Relaxed structures from a DFT study of CF2 adsorbed on Ru(0001), with a quarter layer of O in hcp hollows (2×2)

They can include metastable forms and reference structures, such as a clean host or a free molecule. Learned potentials proposed many of the starting structures, and made any amorphous part.

A slab (CF2O4Ru64), relaxed in r2SCAN+rVV10 with the first 32 atoms held:
71
Lattice="10.788 0 0 -5.394 9.3427 0 0 0 24" pbc="T T F"
Ru 0 1.557 5
Ru 2.697 1.557 5
Ru 5.394 1.557 5
Ru 8.091 1.557 5
Ru -1.349 3.893 5
Ru 1.349 3.893 5
Ru 4.045 3.893 5
Ru 6.743 3.893 5
Ru -2.697 6.229 5
Ru 0 6.229 5
Ru 2.697 6.229 5
Ru 5.394 6.229 5
Ru -4.045 8.564 5
Ru -1.349 8.564 5
Ru 1.349 8.564 5
Ru 4.045 8.564 5
Ru 1.349 0.779 7.126
Ru 4.045 0.779 7.126
Ru 6.743 0.779 7.126
Ru 9.44 0.779 7.126
Ru 0 3.114 7.126
Ru 2.697 3.114 7.126
Ru 5.394 3.114 7.126
Ru 8.091 3.114 7.126
Ru -1.349 5.45 7.126
Ru 1.349 5.45 7.126
Ru 4.045 5.45 7.126
Ru 6.743 5.45 7.126
Ru -2.697 7.786 7.126
Ru 0 7.786 7.126
Ru 2.697 7.786 7.126
Ru 5.394 7.786 7.126
Ru 0.001 1.557 9.227
Ru 5.399 1.564 9.199
Ru -2.701 6.221 9.199
Ru 2.702 6.226 9.214
Ru 2.71 1.533 9.258
Ru 8.105 1.526 9.272
Ru -1.314 3.897 9.272
Ru 1.322 3.912 9.27
Ru 4.073 3.902 9.27
Ru 6.718 3.907 9.27
Ru 0.004 6.203 9.279
Ru 5.4 6.2 9.27
Ru -4.018 8.566 9.258
Ru -1.387 8.586 9.271
Ru 1.373 8.573 9.279
Ru 4.016 8.578 9.27
Ru 1.389 0.755 11.326
Ru 2.705 3.111 11.267
Ru 8.09 3.115 11.265
Ru 0.004 7.783 11.279
Ru 5.401 7.78 11.267
Ru 6.83 0.738 11.358
Ru 9.363 0.728 11.363
Ru 3.987 0.758 11.437
Ru 0.005 3.206 11.363
Ru 5.395 3.194 11.365
Ru -1.269 5.394 11.358
Ru 1.273 5.401 11.361
Ru 4.134 5.399 11.36
Ru 6.674 5.409 11.365
Ru -2.709 7.847 11.437
Ru 2.702 7.875 11.361
O -0.007 1.561 12.495
O 5.486 1.599 12.531
O -2.687 6.128 12.531
O 2.703 6.225 12.484
C -1.865 8.862 12.99
F -0.726 8.205 13.528
F -2.538 9.251 14.073

A slab (CF2O4Ru64), relaxed in r2SCAN+rVV10 with the first 32 atoms held:
71
Lattice="10.788 0 0 -5.394 9.3427 0 0 0 24" pbc="T T F"
Ru 0 1.557 5
Ru 2.697 1.557 5
Ru 5.394 1.557 5
Ru 8.091 1.557 5
Ru -1.349 3.893 5
Ru 1.349 3.893 5
Ru 4.045 3.893 5
Ru 6.743 3.893 5
Ru -2.697 6.229 5
Ru 0 6.229 5
Ru 2.697 6.229 5
Ru 5.394 6.229 5
Ru -4.045 8.564 5
Ru -1.349 8.564 5
Ru 1.349 8.564 5
Ru 4.045 8.564 5
Ru 1.349 0.779 7.126
Ru 4.045 0.779 7.126
Ru 6.743 0.779 7.126
Ru 9.44 0.779 7.126
Ru 0 3.114 7.126
Ru 2.697 3.114 7.126
Ru 5.394 3.114 7.126
Ru 8.091 3.114 7.126
Ru -1.349 5.45 7.126
Ru 1.349 5.45 7.126
Ru 4.045 5.45 7.126
Ru 6.743 5.45 7.126
Ru -2.697 7.786 7.126
Ru 0 7.786 7.126
Ru 2.697 7.786 7.126
Ru 5.394 7.786 7.126
Ru 0.008 1.563 9.199
Ru 5.405 1.555 9.227
Ru -2.683 6.22 9.2
Ru 2.705 6.225 9.214
Ru 2.699 1.53 9.256
Ru 8.088 1.527 9.272
Ru -1.319 3.903 9.272
Ru 1.324 3.909 9.267
Ru 4.074 3.908 9.272
Ru 6.714 3.904 9.268
Ru 0.006 6.199 9.269
Ru 5.402 6.204 9.278
Ru -4.004 8.582 9.274
Ru -1.374 8.577 9.255
Ru 1.382 8.575 9.271
Ru 4.025 8.578 9.276
Ru 4.015 0.763 11.328
Ru 2.687 3.113 11.265
Ru 8.091 3.115 11.266
Ru -0.006 7.781 11.264
Ru 5.387 7.783 11.279
Ru 6.828 0.725 11.364
Ru 9.361 0.743 11.355
Ru 1.415 0.758 11.434
Ru -0.002 3.195 11.364
Ru 5.389 3.206 11.362
Ru -1.273 5.406 11.363
Ru 1.267 5.404 11.36
Ru 4.128 5.398 11.36
Ru 6.673 5.399 11.356
Ru -2.685 7.848 11.436
Ru 2.692 7.874 11.36
O -0.081 1.601 12.532
O 5.415 1.562 12.497
O -2.693 6.13 12.531
O 2.703 6.224 12.485
C -3.526 8.862 12.99
F -4.665 8.21 13.53
F -2.848 9.249 14.071

A slab (CF2O4Ru64), relaxed in r2SCAN+rVV10 with the first 32 atoms held:
71
Lattice="10.788 0 0 -5.394 9.3427 0 0 0 24" pbc="T T F"
Ru 0 1.557 5
Ru 2.697 1.557 5
Ru 5.394 1.557 5
Ru 8.091 1.557 5
Ru -1.349 3.893 5
Ru 1.349 3.893 5
Ru 4.045 3.893 5
Ru 6.743 3.893 5
Ru -2.697 6.229 5
Ru 0 6.229 5
Ru 2.697 6.229 5
Ru 5.394 6.229 5
Ru -4.045 8.564 5
Ru -1.349 8.564 5
Ru 1.349 8.564 5
Ru 4.045 8.564 5
Ru 1.349 0.779 7.126
Ru 4.045 0.779 7.126
Ru 6.743 0.779 7.126
Ru 9.44 0.779 7.126
Ru 0 3.114 7.126
Ru 2.697 3.114 7.126
Ru 5.394 3.114 7.126
Ru 8.091 3.114 7.126
Ru -1.349 5.45 7.126
Ru 1.349 5.45 7.126
Ru 4.045 5.45 7.126
Ru 6.743 5.45 7.126
Ru -2.697 7.786 7.126
Ru 0 7.786 7.126
Ru 2.697 7.786 7.126
Ru 5.394 7.786 7.126
Ru 0.01 1.548 9.247
Ru 2.719 1.539 9.224
Ru 5.402 1.541 9.213
Ru -2.687 6.227 9.215
Ru 2.701 6.227 9.214
Ru -4.025 8.565 9.246
Ru 8.078 1.536 9.26
Ru -1.335 3.899 9.256
Ru 1.337 3.9 9.254
Ru 4.064 3.9 9.282
Ru 6.732 3.898 9.282
Ru 0.003 6.203 9.274
Ru 5.396 6.213 9.275
Ru -1.378 8.581 9.28
Ru 1.374 8.574 9.28
Ru 4.033 8.567 9.255
Ru 9.417 0.779 11.328
Ru 2.659 3.091 11.267
Ru 8.123 3.1 11.273
Ru 0.007 3.166 11.289
Ru -0.007 7.784 11.278
Ru 5.399 7.784 11.29
Ru 3.956 0.729 11.356
Ru 6.812 0.724 11.356
Ru 1.358 0.785 11.377
Ru 5.393 3.193 11.358
Ru -1.263 5.4 11.354
Ru 1.27 5.405 11.352
Ru 4.121 5.381 11.365
Ru 6.668 5.382 11.361
Ru -2.686 7.876 11.36
Ru 2.678 7.868 11.352
O 5.386 1.544 12.476
O -2.689 6.225 12.463
O 2.695 6.223 12.464
C 0.494 0.938 13.198
F 5.384 7.546 13.208
O 10.055 0.958 13.38
F 1.226 1.002 14.308

A slab (CF2O4Ru64), relaxed in rev-vdW-DF2 with the first 32 atoms held:
71
Lattice="10.8452 0 0 -5.4226 9.3922 0 0 0 24.1272" pbc="T T F"
Ru 0 1.565 5.027
Ru 2.711 1.565 5.027
Ru 5.423 1.565 5.027
Ru 8.134 1.565 5.027
Ru -1.356 3.914 5.027
Ru 1.356 3.914 5.027
Ru 4.066 3.914 5.027
Ru 6.779 3.914 5.027
Ru -2.711 6.262 5.027
Ru 0 6.262 5.027
Ru 2.711 6.262 5.027
Ru 5.423 6.262 5.027
Ru -4.066 8.609 5.027
Ru -1.356 8.609 5.027
Ru 1.356 8.609 5.027
Ru 4.066 8.609 5.027
Ru 1.356 0.783 7.164
Ru 4.066 0.783 7.164
Ru 6.779 0.783 7.164
Ru 9.49 0.783 7.164
Ru 0 3.131 7.164
Ru 2.711 3.131 7.164
Ru 5.423 3.131 7.164
Ru 8.134 3.131 7.164
Ru -1.356 5.479 7.164
Ru 1.356 5.479 7.164
Ru 4.066 5.479 7.164
Ru 6.779 5.479 7.164
Ru -2.711 7.827 7.164
Ru 0 7.827 7.164
Ru 2.711 7.827 7.164
Ru 5.423 7.827 7.164
Ru 2.724 1.544 9.305
Ru 8.146 1.536 9.318
Ru 0.001 1.565 9.276
Ru 5.427 1.572 9.251
Ru -1.324 3.918 9.318
Ru 1.332 3.931 9.317
Ru 4.092 3.922 9.316
Ru 6.755 3.927 9.317
Ru 0.003 6.238 9.325
Ru 5.428 6.236 9.316
Ru -2.715 6.254 9.251
Ru 2.716 6.259 9.265
Ru -4.042 8.61 9.305
Ru -1.392 8.63 9.319
Ru 1.378 8.619 9.325
Ru 4.04 8.622 9.317
Ru 2.719 3.128 11.329
Ru 8.133 3.132 11.326
Ru 0.007 7.823 11.339
Ru 5.43 7.822 11.329
Ru 6.864 0.743 11.417
Ru 9.415 0.735 11.422
Ru 1.395 0.76 11.386
Ru 0.004 3.22 11.422
Ru 5.422 3.209 11.424
Ru -1.278 5.424 11.417
Ru 1.282 5.431 11.42
Ru 4.154 5.429 11.419
Ru 6.711 5.44 11.424
Ru 2.716 7.915 11.42
Ru 4.008 0.762 11.496
Ru -2.723 7.888 11.496
O -0.008 1.57 12.563
O 5.513 1.608 12.596
O -2.703 6.162 12.596
O 2.716 6.259 12.55
C -1.88 8.913 13.061
F -0.737 8.253 13.615
F -2.565 9.308 14.147

A slab (CF2O4Ru64), relaxed in vdW-DF2 with the first 32 atoms held:
71
Lattice="11.1785 0 0 -5.5893 9.6809 0 0 0 24.8688" pbc="T T F"
Ru 0 1.613 5.181
Ru 2.795 1.613 5.181
Ru 5.589 1.613 5.181
Ru 8.384 1.613 5.181
Ru -1.398 4.034 5.181
Ru 1.398 4.034 5.181
Ru 4.191 4.034 5.181
Ru 6.987 4.034 5.181
Ru -2.795 6.455 5.181
Ru 0 6.455 5.181
Ru 2.795 6.455 5.181
Ru 5.589 6.455 5.181
Ru -4.191 8.874 5.181
Ru -1.398 8.874 5.181
Ru 1.398 8.874 5.181
Ru 4.191 8.874 5.181
Ru 1.398 0.807 7.384
Ru 4.191 0.807 7.384
Ru 6.987 0.807 7.384
Ru 9.782 0.807 7.384
Ru 0 3.227 7.384
Ru 2.795 3.227 7.384
Ru 5.589 3.227 7.384
Ru 8.384 3.227 7.384
Ru -1.398 5.647 7.384
Ru 1.398 5.647 7.384
Ru 4.191 5.647 7.384
Ru 6.987 5.647 7.384
Ru -2.795 8.068 7.384
Ru 0 8.068 7.384
Ru 2.795 8.068 7.384
Ru 5.589 8.068 7.384
Ru 5.59 1.622 9.529
Ru -2.801 6.449 9.529
Ru 2.798 6.452 9.541
Ru -0.001 1.614 9.554
Ru 2.809 1.587 9.59
Ru 8.396 1.578 9.606
Ru -1.36 4.042 9.605
Ru 4.222 4.045 9.607
Ru 1.369 4.055 9.605
Ru 6.957 4.051 9.604
Ru 0.005 6.424 9.614
Ru 5.595 6.422 9.607
Ru -4.161 8.875 9.589
Ru -1.442 8.9 9.613
Ru 1.425 8.886 9.614
Ru 4.159 8.889 9.605
Ru 1.442 0.781 11.729
Ru 2.804 3.222 11.668
Ru 8.383 3.228 11.663
Ru 0.013 8.06 11.674
Ru 5.598 8.062 11.668
Ru 9.69 0.75 11.775
Ru 7.085 0.76 11.771
Ru 0.004 3.335 11.775
Ru 5.59 3.321 11.78
Ru -1.307 5.586 11.771
Ru 1.31 5.592 11.776
Ru 4.293 5.589 11.775
Ru 6.905 5.6 11.78
Ru 2.799 8.171 11.776
Ru 4.115 0.78 11.871
Ru -2.809 8.148 11.871
O -0.011 1.62 12.899
O 5.689 1.663 12.943
O -2.788 6.343 12.943
O 2.8 6.451 12.892
C -1.966 9.203 13.473
F -0.829 8.546 14.072
F -2.696 9.624 14.549

A slab (O4Ru64), relaxed in rev-vdW-DF2 with the first 32 atoms held:
68
Lattice="10.8452 0 0 -5.4226 9.3922 0 0 0 24.1272" pbc="T T F"
Ru 0 1.565 5.027
Ru 2.711 1.565 5.027
Ru 5.423 1.565 5.027
Ru 8.134 1.565 5.027
Ru -1.356 3.914 5.027
Ru 1.356 3.914 5.027
Ru 4.066 3.914 5.027
Ru 6.779 3.914 5.027
Ru -2.711 6.262 5.027
Ru 0 6.262 5.027
Ru 2.711 6.262 5.027
Ru 5.423 6.262 5.027
Ru -4.066 8.609 5.027
Ru -1.356 8.609 5.027
Ru 1.356 8.609 5.027
Ru 4.066 8.609 5.027
Ru 1.356 0.783 7.164
Ru 4.066 0.783 7.164
Ru 6.779 0.783 7.164
Ru 9.49 0.783 7.164
Ru 0 3.131 7.164
Ru 2.711 3.131 7.164
Ru 5.423 3.131 7.164
Ru 8.134 3.131 7.164
Ru -1.356 5.479 7.164
Ru 1.356 5.479 7.164
Ru 4.066 5.479 7.164
Ru 6.779 5.479 7.164
Ru -2.711 7.827 7.164
Ru 0 7.827 7.164
Ru 2.711 7.827 7.164
Ru 5.423 7.827 7.164
Ru 2.716 1.538 9.319
Ru 8.139 1.538 9.319
Ru 0.007 1.561 9.266
Ru 5.429 1.561 9.266
Ru -1.329 3.923 9.319
Ru 1.332 3.928 9.316
Ru 4.094 3.923 9.319
Ru 6.754 3.927 9.316
Ru 0.004 6.234 9.319
Ru 5.428 6.234 9.319
Ru -2.705 6.257 9.266
Ru 2.718 6.257 9.266
Ru -4.04 8.62 9.319
Ru -1.379 8.623 9.316
Ru 1.382 8.62 9.319
Ru 4.043 8.623 9.316
Ru 2.711 3.131 11.328
Ru 8.133 3.131 11.328
Ru 0 7.827 11.328
Ru 5.422 7.827 11.328
Ru 1.44 0.734 11.423
Ru 3.992 0.74 11.422
Ru 6.863 0.734 11.423
Ru 9.416 0.74 11.422
Ru 0 3.216 11.422
Ru 5.422 3.216 11.422
Ru -1.271 5.431 11.423
Ru 1.282 5.436 11.422
Ru 4.151 5.43 11.423
Ru 6.705 5.437 11.422
Ru -2.711 7.913 11.422
Ru 2.711 7.913 11.422
O 0.008 1.561 12.557
O 5.43 1.561 12.557
O -2.704 6.257 12.557
O 2.719 6.257 12.557

A slab (O4Ru64), relaxed in vdW-DF2 with the first 32 atoms held:
68
Lattice="11.1785 0 0 -5.5893 9.6809 0 0 0 24.8688" pbc="T T F"
Ru 0 1.613 5.181
Ru 2.795 1.613 5.181
Ru 5.589 1.613 5.181
Ru 8.384 1.613 5.181
Ru -1.398 4.034 5.181
Ru 1.398 4.034 5.181
Ru 4.191 4.034 5.181
Ru 6.987 4.034 5.181
Ru -2.795 6.455 5.181
Ru 0 6.455 5.181
Ru 2.795 6.455 5.181
Ru 5.589 6.455 5.181
Ru -4.191 8.874 5.181
Ru -1.398 8.874 5.181
Ru 1.398 8.874 5.181
Ru 4.191 8.874 5.181
Ru 1.398 0.807 7.384
Ru 4.191 0.807 7.384
Ru 6.987 0.807 7.384
Ru 9.782 0.807 7.384
Ru 0 3.227 7.384
Ru 2.795 3.227 7.384
Ru 5.589 3.227 7.384
Ru 8.384 3.227 7.384
Ru -1.398 5.647 7.384
Ru 1.398 5.647 7.384
Ru 4.191 5.647 7.384
Ru 6.987 5.647 7.384
Ru -2.795 8.068 7.384
Ru 0 8.068 7.384
Ru 2.795 8.068 7.384
Ru 5.589 8.068 7.384
Ru 0.005 1.61 9.543
Ru 5.595 1.61 9.543
Ru -2.789 6.451 9.543
Ru 2.8 6.451 9.543
Ru 2.798 1.58 9.608
Ru 8.388 1.58 9.608
Ru -1.366 4.047 9.608
Ru 4.223 4.047 9.608
Ru 1.367 4.051 9.604
Ru 6.956 4.051 9.604
Ru 0.003 6.421 9.608
Ru 5.593 6.421 9.608
Ru -4.161 8.888 9.608
Ru -1.427 8.892 9.604
Ru 1.428 8.888 9.608
Ru 4.162 8.892 9.604
Ru 2.792 3.228 11.667
Ru 8.382 3.228 11.667
Ru -0.002 8.069 11.667
Ru 5.587 8.068 11.667
Ru 1.494 0.75 11.778
Ru 4.102 0.757 11.776
Ru 7.084 0.751 11.778
Ru 9.692 0.757 11.776
Ru -0.002 3.33 11.776
Ru 5.588 3.329 11.776
Ru -1.3 5.591 11.778
Ru 1.307 5.597 11.776
Ru 4.289 5.591 11.778
Ru 6.897 5.598 11.776
Ru -2.796 8.171 11.776
Ru 2.793 8.171 11.776
O 0.007 1.61 12.898
O 5.596 1.61 12.898
O -2.788 6.45 12.898
O 2.801 6.45 12.898

A slab (CF2O4Ru64), relaxed in rev-vdW-DF2 with the first 32 atoms held:
71
Lattice="10.8452 0 0 -5.4226 9.3922 0 0 0 24.1272" pbc="T T F"
Ru 0 1.565 5.027
Ru 2.711 1.565 5.027
Ru 5.423 1.565 5.027
Ru 8.134 1.565 5.027
Ru -1.356 3.914 5.027
Ru 1.356 3.914 5.027
Ru 4.066 3.914 5.027
Ru 6.779 3.914 5.027
Ru -2.711 6.262 5.027
Ru 0 6.262 5.027
Ru 2.711 6.262 5.027
Ru 5.423 6.262 5.027
Ru -4.066 8.609 5.027
Ru -1.356 8.609 5.027
Ru 1.356 8.609 5.027
Ru 4.066 8.609 5.027
Ru 1.356 0.783 7.164
Ru 4.066 0.783 7.164
Ru 6.779 0.783 7.164
Ru 9.49 0.783 7.164
Ru 0 3.131 7.164
Ru 2.711 3.131 7.164
Ru 5.423 3.131 7.164
Ru 8.134 3.131 7.164
Ru -1.356 5.479 7.164
Ru 1.356 5.479 7.164
Ru 4.066 5.479 7.164
Ru 6.779 5.479 7.164
Ru -2.711 7.827 7.164
Ru 0 7.827 7.164
Ru 2.711 7.827 7.164
Ru 5.423 7.827 7.164
Ru 2.722 1.542 9.336
Ru 8.143 1.544 9.311
Ru 0.009 1.558 9.265
Ru 5.419 1.559 9.283
Ru -1.347 3.931 9.313
Ru 1.341 3.921 9.306
Ru 4.085 3.922 9.296
Ru 6.771 3.933 9.306
Ru 0.012 6.234 9.318
Ru 5.422 6.238 9.308
Ru -2.708 6.262 9.269
Ru 2.719 6.255 9.265
Ru -4.043 8.626 9.305
Ru -1.379 8.623 9.297
Ru 1.382 8.611 9.312
Ru 4.041 8.62 9.309
Ru 8.133 3.135 11.328
Ru -0.02 7.848 11.335
Ru 5.422 7.839 11.324
Ru 9.415 0.743 11.413
Ru 6.887 0.752 11.4
Ru 2.717 3.145 11.409
Ru -0.014 3.215 11.417
Ru 5.44 3.237 11.405
Ru -1.267 5.431 11.411
Ru 1.291 5.427 11.419
Ru 4.136 5.43 11.42
Ru 6.689 5.441 11.408
Ru -2.751 7.878 11.394
Ru 2.715 7.911 11.412
Ru 1.377 0.741 11.499
Ru 4.046 0.732 11.576
O -2.713 6.232 12.533
O -0.113 1.598 12.605
O 5.591 1.65 12.58
O 2.714 6.266 12.558
C 2.69 1.67 12.742
F -0.779 8.54 13.124
F 2.67 1.689 14.066

A slab (CF2O4Ru64), relaxed in vdW-DF2 with the first 32 atoms held:
71
Lattice="11.1785 0 0 -5.5893 9.6809 0 0 0 24.8688" pbc="T T F"
Ru 0 1.613 5.181
Ru 2.795 1.613 5.181
Ru 5.589 1.613 5.181
Ru 8.384 1.613 5.181
Ru -1.398 4.034 5.181
Ru 1.398 4.034 5.181
Ru 4.191 4.034 5.181
Ru 6.987 4.034 5.181
Ru -2.795 6.455 5.181
Ru 0 6.455 5.181
Ru 2.795 6.455 5.181
Ru 5.589 6.455 5.181
Ru -4.191 8.874 5.181
Ru -1.398 8.874 5.181
Ru 1.398 8.874 5.181
Ru 4.191 8.874 5.181
Ru 1.398 0.807 7.384
Ru 4.191 0.807 7.384
Ru 6.987 0.807 7.384
Ru 9.782 0.807 7.384
Ru 0 3.227 7.384
Ru 2.795 3.227 7.384
Ru 5.589 3.227 7.384
Ru 8.384 3.227 7.384
Ru -1.398 5.647 7.384
Ru 1.398 5.647 7.384
Ru 4.191 5.647 7.384
Ru 6.987 5.647 7.384
Ru -2.795 8.068 7.384
Ru 0 8.068 7.384
Ru 2.795 8.068 7.384
Ru 5.589 8.068 7.384
Ru 0.008 1.608 9.541
Ru 5.594 1.609 9.547
Ru 2.802 6.443 9.543
Ru -2.791 6.452 9.545
Ru 2.799 1.579 9.618
Ru 8.388 1.582 9.602
Ru 1.374 4.04 9.595
Ru 4.215 4.04 9.598
Ru -1.384 4.053 9.603
Ru 6.974 4.053 9.595
Ru 0.006 6.434 9.605
Ru 5.59 6.425 9.602
Ru -4.162 8.887 9.595
Ru -1.422 8.884 9.593
Ru 1.416 8.878 9.604
Ru 4.164 8.883 9.603
Ru 8.379 3.231 11.669
Ru -0.01 8.079 11.705
Ru 5.598 8.084 11.671
Ru 4.15 0.776 11.847
Ru 7.099 0.765 11.761
Ru 9.688 0.76 11.764
Ru -0.028 3.326 11.768
Ru 2.792 3.266 11.775
Ru 5.611 3.334 11.768
Ru -1.305 5.585 11.763
Ru 1.318 5.569 11.771
Ru 4.285 5.582 11.777
Ru 6.888 5.609 11.765
Ru -2.816 8.147 11.756
Ru 2.812 8.171 11.766
Ru 1.418 0.758 11.861
O 5.723 1.64 12.926
O -2.791 6.445 12.874
O 2.802 6.45 12.876
O -0.132 1.649 12.953
C 2.792 1.688 13.069
F 0.014 8.033 13.681
F 2.796 1.745 14.417
